Relaxed surfaces of TiSiGe (Fdd2)

Miller indices refer to the conventional cell with roughly a = 4.9 Å, b = 8.7 Å, c = 8.4 Å. A slab's termination, or an adsorbate's site, needn't be the most stable one. Unless it was free, the lattice is the bulk crystal's, which may come from another functional.

A (113) slab (8 Ge, 8 Si and 8 Ti atoms), relaxed in RPBE with the first 12 atoms held:
24
Lattice="5.0307 0 0 -1.3417 7.7633 0 0 0 22.4438" pbc="T T F"
Si 3.801 2.089 9.732
Ti 0 4.686 9.747
Ge 1.23 7.26 9.726
Ge 1.286 2.476 10.32
Si 2.515 5.067 10.326
Ti -1.286 7.665 10.341
Ti 2.571 1.074 12.123
Ge 3.801 3.648 12.103
Si 0 6.239 12.108
Si 0.056 1.455 12.702
Ti 1.286 4.052 12.718
Ge 2.515 6.626 12.697
Ge -0.036 3.185 7.265
Ti 3.812 0.57 7.502
Si 1.259 5.724 7.475
Si 1.274 1.072 7.943
Ge 3.77 6.08 7.893
Ti 2.505 3.503 8.047
Si 2.658 2.684 14.412
Ti 3.838 5.214 14.414
Ge -0.012 7.727 14.659
Ti 3.839 0.438 14.933
Si 1.355 5.578 14.995
Ge 0.115 3.011 15.193

A (113) slab (8 Ge, 8 Si and 8 Ti atoms), relaxed in RPBE with the first 12 atoms held:
24
Lattice="5.0307 0 0 -1.3417 7.7633 0 0 0 22.4438" pbc="T T F"
Ge -0.036 3.185 6.015
Si 1.259 5.724 6.225
Ti 3.812 0.57 6.252
Ge 3.77 6.08 6.643
Si 1.274 1.072 6.693
Ti 2.505 3.503 6.797
Si 3.801 2.089 8.482
Ti 0 4.686 8.497
Ge 1.23 7.26 8.476
Ge 1.286 2.476 9.07
Si 2.515 5.067 9.076
Ti -1.286 7.665 9.091
Ge 3.804 3.648 10.871
Si -0.04 6.283 10.921
Ti 2.558 1.116 10.964
Ge 2.462 6.634 11.445
Ti 1.277 4.076 11.481
Si 0.06 1.525 11.586
Si 2.65 2.737 13.222
Ti 3.809 5.244 13.179
Ge -0.045 7.728 13.475
Ti 3.802 0.451 13.704
Si 1.329 5.582 13.763
Ge 0.106 3.054 14.002

A (113) slab (8 Ge, 8 Si and 8 Ti atoms), relaxed in RPBE with the first 12 atoms held:
24
Lattice="5.0307 0 0 -1.3417 7.7633 0 0 0 22.4438" pbc="T T F"
Ge 0.115 3.011 6.001
Si 1.355 5.578 6.199
Ti 3.839 0.438 6.261
Ge -0.012 7.727 6.535
Si 2.658 2.684 6.782
Ti 3.838 5.214 6.779
Si 0.056 1.455 8.491
Ti 1.286 4.052 8.476
Ge 2.515 6.626 8.497
Ti 2.571 1.074 9.07
Ge 3.801 3.648 9.091
Si 0 6.239 9.085
Ge 1.339 2.45 10.927
Si 2.521 5.071 10.919
Ti -1.281 7.628 10.916
Si 3.896 2.107 11.486
Ti -0.004 4.669 11.482
Ge 1.227 7.221 11.54
Ti 2.535 3.478 13.175
Si 1.294 1.066 13.293
Ge 3.786 6.055 13.366
Ti 3.837 0.558 13.71
Si 1.27 5.682 13.766
Ge -0.012 3.172 13.971

A (113) slab with H added as an adsorbate (8 Ge, 1 H, 8 Si and 8 Ti atoms), relaxed in RPBE with the first 12 atoms held:
25
Lattice="5.0307 0 0 -1.3417 7.7633 0 0 0 22.4438" pbc="T T F"
Ge 0.115 3.011 6.001
Si 1.355 5.578 6.199
Ti 3.839 0.438 6.261
Ge -0.012 7.727 6.535
Si 2.658 2.684 6.782
Ti 3.838 5.214 6.779
Si 0.056 1.455 8.491
Ti 1.286 4.052 8.476
Ge 2.515 6.626 8.497
Ti 2.571 1.074 9.07
Ge 3.801 3.648 9.091
Si 0 6.239 9.085
Ge 1.343 2.477 10.914
Ti -1.302 7.617 10.895
Si 2.53 5.053 10.973
Si 3.895 2.111 11.484
Ti -0.004 4.687 11.468
Ge 1.212 7.223 11.518
Si 1.171 1.022 13.12
Ti 2.58 3.354 13.296
Ge 3.836 6.097 13.453
Ti 3.745 0.619 13.727
Si 1.314 5.655 13.719
Ge 0.056 3.257 14.012
H 2.802 1.981 14.614

A (113) slab with H added as an adsorbate (8 Ge, 1 H, 8 Si and 8 Ti atoms), relaxed in RPBE with the first 12 atoms held:
25
Lattice="5.0307 0 0 -1.3417 7.7633 0 0 0 22.4438" pbc="T T F"
Ge 0.115 3.011 6.001
Si 1.355 5.578 6.199
Ti 3.839 0.438 6.261
Ge -0.012 7.727 6.535
Si 2.658 2.684 6.782
Ti 3.838 5.214 6.779
Si 0.056 1.455 8.491
Ti 1.286 4.052 8.476
Ge 2.515 6.626 8.497
Ti 2.571 1.074 9.07
Ge 3.801 3.648 9.091
Si 0 6.239 9.085
Ge 1.312 2.445 10.915
Si 2.527 5.069 10.897
Ti -1.298 7.624 10.92
Si 3.877 2.103 11.468
Ge 1.214 7.246 11.489
Ti 0.008 4.663 11.614
Ti 2.533 3.471 13.138
Si 1.33 0.957 13.349
Ge 3.726 6.077 13.378
Ti 3.843 0.582 13.686
Ge -0.043 3.028 13.908
Si 1.273 5.757 13.895
H 1.05 5.591 15.389

A (113) slab with H added as an adsorbate (8 Ge, 1 H, 8 Si and 8 Ti atoms), relaxed in RPBE with the first 12 atoms held:
25
Lattice="5.0307 0 0 -1.3417 7.7633 0 0 0 22.4438" pbc="T T F"
Ge 0.115 3.011 6.001
Si 1.355 5.578 6.199
Ti 3.839 0.438 6.261
Ge -0.012 7.727 6.535
Si 2.658 2.684 6.782
Ti 3.838 5.214 6.779
Si 0.056 1.455 8.491
Ti 1.286 4.052 8.476
Ge 2.515 6.626 8.497
Ti 2.571 1.074 9.07
Ge 3.801 3.648 9.091
Si 0 6.239 9.085
Ge 1.341 2.477 10.887
Si 2.523 5.115 10.905
Ti -1.301 7.63 10.899
Si 3.914 2.107 11.491
Ti 0.002 4.669 11.485
Ge 1.202 7.265 11.582
Ti 2.572 3.515 13.127
Si 1.328 1.135 13.384
Ge 3.817 6.1 13.402
Ti 3.824 0.592 13.723
Si 1.274 5.652 13.78
Ge 0.025 3.212 14.006
H 2.192 0.616 14.694
